Relaxed structures from a DFT study of these cases:
- bulk wurtzite Al0.75Sc0.25N; ordered alloy with zigzag chains of the rarer cation, stress-free
- bulk rock-salt ZrN; stress-free
- a shorted capacitor of wurtzite Al0.75Sc0.25N (0001) between N-ended ZrN(111) electrodes; 8 cation planes thick, ordered alloy with zigzag chains of the rarer cation, rock-salt ZrN strained to fit the film, single domain

They can include metastable forms, forms that only their symmetry keeps from distorting, and reference structures, such as a clean host or a free molecule. Many lattices were held, and may come from another functional. Learned potentials proposed many of the starting structures, and made any amorphous part.

A periodic stack of film and electrode (24 Al, 56 N, 8 Sc and 20 Zr atoms), relaxed in r2SCAN+rVV10 with its third lattice vector free:
108
Lattice="6.4267 0 0 -3.2458 5.5843 0 -1.576 -1.0353 35.8259" pbc="T T T"
N 3.355 -0.041 1.794
N 1.634 2.922 1.804
N -1.591 2.804 1.855
N -0.028 -0.024 2.337
Al 0.03 3.745 2.435
Al 4.84 0.938 2.485
Sc 1.672 0.962 2.52
Al 3.218 3.731 2.49
N 4.65 1.009 4.363
N 3.185 3.534 4.367
N -0.023 3.717 4.352
N 1.685 0.974 4.633
Sc -0.075 -0.048 4.829
Al 3.234 -0.02 5.005
Al -1.646 2.773 4.964
Al 1.587 2.812 5.004
N 3.33 -0.09 6.873
N -1.617 2.79 6.879
N 1.574 2.93 6.873
N -0.096 -0.061 7.025
Sc 1.633 0.944 7.377
Al 4.796 0.93 7.459
Al -0.017 3.72 7.464
Al 3.186 3.699 7.458
N 4.692 0.994 9.346
N 3.189 3.579 9.346
N -0.038 3.71 9.375
N 1.672 0.969 9.538
Sc -0.059 -0.038 9.91
Al 3.225 -0.019 9.946
Al -1.644 2.777 9.933
Al 1.582 2.807 9.946
N 3.33 -0.078 11.831
N 1.582 2.929 11.832
N -1.62 2.792 11.853
N -0.081 -0.049 12.066
Al 4.782 0.946 12.44
Sc 1.663 0.964 12.395
Al -0.015 3.725 12.425
Al 3.19 3.685 12.441
N 4.668 1.003 14.319
N 3.183 3.558 14.32
N -0.042 3.71 14.355
N 1.681 0.976 14.544
Sc -0.07 -0.041 14.804
Al 3.228 -0.022 14.945
Al -1.654 2.773 14.928
Al 1.58 2.814 14.944
N 3.319 -0.079 16.834
N 1.573 2.925 16.833
N -0.117 -0.065 16.901
N -1.639 2.785 16.865
Sc 1.602 0.933 17.316
Al 4.803 0.915 17.421
Al -0.025 3.723 17.407
Al 3.17 3.725 17.417
N -1.637 0.934 19.349
N -3.25 3.709 19.348
N -0.044 3.715 19.339
N 1.586 0.928 19.434
Zr -0.026 1.853 20.405
Zr 3.189 1.855 20.402
Zr -1.648 4.641 20.391
Zr 1.568 4.646 20.362
N -0.029 -0.015 21.788
N 3.205 -0.014 21.794
N -1.638 2.79 21.792
N 1.57 2.797 21.792
Zr -3.252 3.71 23.146
Zr -1.63 0.921 23.156
Zr 1.581 0.915 23.161
Zr -0.041 3.706 23.158
N -0.036 1.851 24.467
N 3.192 1.872 24.47
N -1.664 4.616 24.469
N 1.581 4.627 24.458
Zr 3.199 -0.018 25.718
Zr 0.001 0.021 25.81
Zr -1.599 2.75 25.839
Zr 1.553 2.737 25.806
N -1.703 0.869 27.005
N -0.038 3.781 26.994
N 1.665 0.86 27.058
N -3.231 3.685 27.128
Zr 1.572 4.628 28.389
Zr 3.103 1.855 28.513
Zr -1.708 4.697 28.524
N 3.277 -0.076 29.622
N -0.073 -0.207 29.682
N 1.696 2.908 29.688
N -1.713 2.813 29.765
Zr -1.523 0.849 31.028
Zr 0.057 3.621 31.02
Zr -3.248 3.687 31.166
N -0.048 1.842 32.216
N 1.573 4.628 32.174
N 3.373 1.828 32.287
N -1.556 4.459 32.292
Zr 1.674 0.843 32.911
Zr -1.543 2.701 33.686
Sc -1.515 -0.992 34.43
N -0.064 3.564 35.004
N 1.681 0.849 35.101
N -1.527 1.024 35.067
N -3.009 3.558 35.051
Al 1.722 -0.994 35.776
Al -3.169 1.771 35.81
Al 0.104 1.8 35.788
